Relaxed structures: Ir2AuZn4

In Ir2AuZn4, one Zn atom in 16 (11-fold site) was replaced by Al, Ga or Cd. All runs used one cell of 28 atoms, in which the atoms and the lattice relaxed.

Ir2AuZn4 (Cmmm), relaxed in PBEsol:
{"group": "Cmmm", "cell": {"a": 5.873, "b": 8.542, "c": 4.226}, "sites": [["Au", "2c", 0, 0.5, 0.5], ["Ir", "4i", 0, 0.2679, 0], ["Zn", "4f", 0.25, 0.25, 0.5], ["Zn", "4g", 0.2109, 0, 0]]}

Ir2AuZn4 (Cmmm), relaxed in HSE06:
{"group": "Cmmm", "cell": {"a": 5.972, "b": 8.576, "c": 4.242}, "sites": [["Au", "2c", 0, 0.5, 0.5], ["Ir", "4i", 0, 0.2686, 0], ["Zn", "4f", 0.25, 0.25, 0.5], ["Zn", "4g", 0.2104, 0, 0]]}

Al substituting for Zn (11-fold site) in Ir2AuZn4 (Cmmm), 1 in 16, relaxed in r2SCAN:
{"group": "Fmm2", "cell": {"a": 8.521, "b": 17.116, "c": 11.79}, "sites": [["Al", "4a", 0, 0, 0.8929], ["Au", "8b", 0.25, 0.25, 0.0006], ["Au", "8d", 0.2494, 0, 0.2518], ["Ir", "8c", 0, 0.1147, 0.7506], ["Ir", "8c", 0, 0.1169, 0.2498], ["Ir", "8c", 0, 0.1296, 0.9983], ["Ir", "8c", 0, 0.1343, 0.5004], ["Zn", "4a", 0, 0, 0.1091], ["Zn", "4a", 0, 0, 0.3945], ["Zn", "4a", 0, 0, 0.604], ["Zn", "8c", 0, 0.249, 0.8559], ["Zn", "8c", 0, 0.2495, 0.144], ["Zn", "16e", 0.2485, 0.1262, 0.3743], ["Zn", "16e", 0.25, 0.1249, 0.1248]]}

Al substituting for Zn (11-fold site) in Ir2AuZn4 (Cmmm), 1 in 16, relaxed in PBEsol:
{"group": "Fmm2", "cell": {"a": 8.483, "b": 17.057, "c": 11.736}, "sites": [["Al", "4a", 0, 0, 0.8931], ["Au", "8b", 0.25, 0.25, 0.0007], ["Au", "8d", 0.2494, 0, 0.2517], ["Ir", "8c", 0, 0.1146, 0.7504], ["Ir", "8c", 0, 0.1164, 0.2499], ["Ir", "8c", 0, 0.1305, 0.9985], ["Ir", "8c", 0, 0.1347, 0.5004], ["Zn", "4a", 0, 0, 0.1087], ["Zn", "4a", 0, 0, 0.3948], ["Zn", "4a", 0, 0, 0.6041], ["Zn", "8c", 0, 0.2491, 0.8557], ["Zn", "8c", 0, 0.2494, 0.1442], ["Zn", "16e", 0.2486, 0.1263, 0.3743], ["Zn", "16e", 0.25, 0.1248, 0.1248]]}

Al substituting for Zn (11-fold site) in Ir2AuZn4 (Cmmm), 1 in 16, relaxed in HSE06:
{"group": "Fmm2", "cell": {"a": 8.537, "b": 17.112, "c": 11.901}, "sites": [["Al", "4a", 0, 0, 0.8936], ["Au", "8b", 0.25, 0.25, 0.0007], ["Au", "8d", 0.2491, 0, 0.2518], ["Ir", "8c", 0, 0.1132, 0.7514], ["Ir", "8c", 0, 0.116, 0.2496], ["Ir", "8c", 0, 0.13, 0.9977], ["Ir", "8c", 0, 0.1353, 0.5006], ["Zn", "4a", 0, 0, 0.1083], ["Zn", "4a", 0, 0, 0.3949], ["Zn", "4a", 0, 0, 0.6036], ["Zn", "8c", 0, 0.2489, 0.8554], ["Zn", "8c", 0, 0.2494, 0.1444], ["Zn", "16e", 0.2481, 0.1262, 0.3744], ["Zn", "16e", 0.2499, 0.1247, 0.6247]]}

Ga substituting for Zn (11-fold site) in Ir2AuZn4 (Cmmm), 1 in 16, relaxed in r2SCAN:
{"group": "Fmm2", "cell": {"a": 8.527, "b": 17.125, "c": 11.788}, "sites": [["Au", "8b", 0.25, 0.25, 0.001], ["Au", "8d", 0.248, 0, 0.251], ["Ga", "4a", 0, 0, 0.8953], ["Ir", "8c", 0, 0.1143, 0.7508], ["Ir", "8c", 0, 0.1172, 0.2498], ["Ir", "8c", 0, 0.1309, 0.9987], ["Ir", "8c", 0, 0.1341, 0.5004], ["Zn", "4a", 0, 0, 0.1096], ["Zn", "4a", 0, 0, 0.3943], ["Zn", "4a", 0, 0, 0.604], ["Zn", "8c", 0, 0.2489, 0.8558], ["Zn", "8c", 0, 0.25, 0.1443], ["Zn", "16e", 0.2481, 0.127, 0.3735], ["Zn", "16e", 0.2498, 0.1248, 0.6248]]}

Ga substituting for Zn (11-fold site) in Ir2AuZn4 (Cmmm), 1 in 16, relaxed in PBEsol:
{"group": "Fmm2", "cell": {"a": 8.489, "b": 17.064, "c": 11.733}, "sites": [["Au", "8b", 0.25, 0.25, 0.0011], ["Au", "8d", 0.2481, 0, 0.2511], ["Ga", "4a", 0, 0, 0.8953], ["Ir", "8c", 0, 0.1141, 0.7506], ["Ir", "8c", 0, 0.1166, 0.2499], ["Ir", "8c", 0, 0.1316, 0.9988], ["Ir", "8c", 0, 0.1345, 0.5003], ["Zn", "4a", 0, 0, 0.1091], ["Zn", "4a", 0, 0, 0.3946], ["Zn", "4a", 0, 0, 0.604], ["Zn", "8c", 0, 0.2491, 0.8557], ["Zn", "8c", 0, 0.2499, 0.1445], ["Zn", "16e", 0.2483, 0.1271, 0.3735], ["Zn", "16e", 0.2498, 0.1247, 0.6247]]}

Ga substituting for Zn (11-fold site) in Ir2AuZn4 (Cmmm), 1 in 16, relaxed in HSE06:
{"group": "Fmm2", "cell": {"a": 8.541, "b": 17.127, "c": 11.901}, "sites": [["Au", "8b", 0.25, 0.25, 0.0009], ["Au", "8d", 0.2478, 0, 0.2509], ["Ga", "4a", 0, 0, 0.8957], ["Ir", "8c", 0, 0.1131, 0.7514], ["Ir", "8c", 0, 0.1162, 0.2497], ["Ir", "8c", 0, 0.1314, 0.9983], ["Ir", "8c", 0, 0.1351, 0.5005], ["Zn", "4a", 0, 0, 0.1088], ["Zn", "4a", 0, 0, 0.3948], ["Zn", "4a", 0, 0, 0.6037], ["Zn", "8c", 0, 0.2489, 0.8554], ["Zn", "8c", 0, 0.2498, 0.1446], ["Zn", "16e", 0.2478, 0.1268, 0.3737], ["Zn", "16e", 0.2497, 0.1248, 0.6248]]}

Cd substituting for Zn (11-fold site) in Ir2AuZn4 (Cmmm), 1 in 16, relaxed in r2SCAN:
{"group": "Fmm2", "cell": {"a": 8.477, "b": 17.307, "c": 11.878}, "sites": [["Au", "8b", 0.25, 0.25, 0.0001], ["Au", "8d", 0.2477, 0, 0.2471], ["Cd", "4a", 0, 0, 0.8981], ["Ir", "8c", 0, 0.1174, 0.2511], ["Ir", "8c", 0, 0.1195, 0.7465], ["Ir", "8c", 0, 0.1327, 0.4993], ["Ir", "8c", 0, 0.1381, 0.0031], ["Zn", "4a", 0, 0, 0.1125], ["Zn", "4a", 0, 0, 0.3945], ["Zn", "4a", 0, 0, 0.6061], ["Zn", "8c", 0, 0.2494, 0.356], ["Zn", "8c", 0, 0.2495, 0.645], ["Zn", "16e", 0.2488, 0.1263, 0.8736], ["Zn", "16e", 0.2498, 0.1254, 0.1246]]}

Cd substituting for Zn (11-fold site) in Ir2AuZn4 (Cmmm), 1 in 16, relaxed in PBEsol:
{"group": "Fmm2", "cell": {"a": 8.444, "b": 17.236, "c": 11.818}, "sites": [["Au", "8b", 0.25, 0.25, 0.0001], ["Au", "8d", 0.2479, 0, 0.2472], ["Cd", "4a", 0, 0, 0.8984], ["Ir", "8c", 0, 0.1168, 0.2511], ["Ir", "8c", 0, 0.1187, 0.7465], ["Ir", "8c", 0, 0.1334, 0.4993], ["Ir", "8c", 0, 0.1385, 0.003], ["Zn", "4a", 0, 0, 0.1122], ["Zn", "4a", 0, 0, 0.3947], ["Zn", "4a", 0, 0, 0.6057], ["Zn", "8c", 0, 0.2494, 0.6452], ["Zn", "8c", 0, 0.2495, 0.3556], ["Zn", "16e", 0.2487, 0.1261, 0.8737], ["Zn", "16e", 0.2497, 0.1254, 0.1246]]}

Cd substituting for Zn (11-fold site) in Ir2AuZn4 (Cmmm), 1 in 16, relaxed in HSE06:
{"group": "Fmm2", "cell": {"a": 8.478, "b": 17.302, "c": 12.012}, "sites": [["Au", "8b", 0.25, 0.25, 0.4997], ["Au", "8d", 0.2483, 0, 0.7525], ["Cd", "4a", 0, 0, 0.1013], ["Ir", "8c", 0, 0.1163, 0.7489], ["Ir", "8c", 0, 0.1182, 0.2535], ["Ir", "8c", 0, 0.1338, 0.5007], ["Ir", "8c", 0, 0.1388, 0.9971], ["Zn", "4a", 0, 0, 0.3946], ["Zn", "4a", 0, 0, 0.6051], ["Zn", "4a", 0, 0, 0.8882], ["Zn", "8c", 0, 0.2495, 0.3545], ["Zn", "8c", 0, 0.2495, 0.6446], ["Zn", "16e", 0.2489, 0.1264, 0.1265], ["Zn", "16e", 0.2497, 0.1253, 0.8755]]}
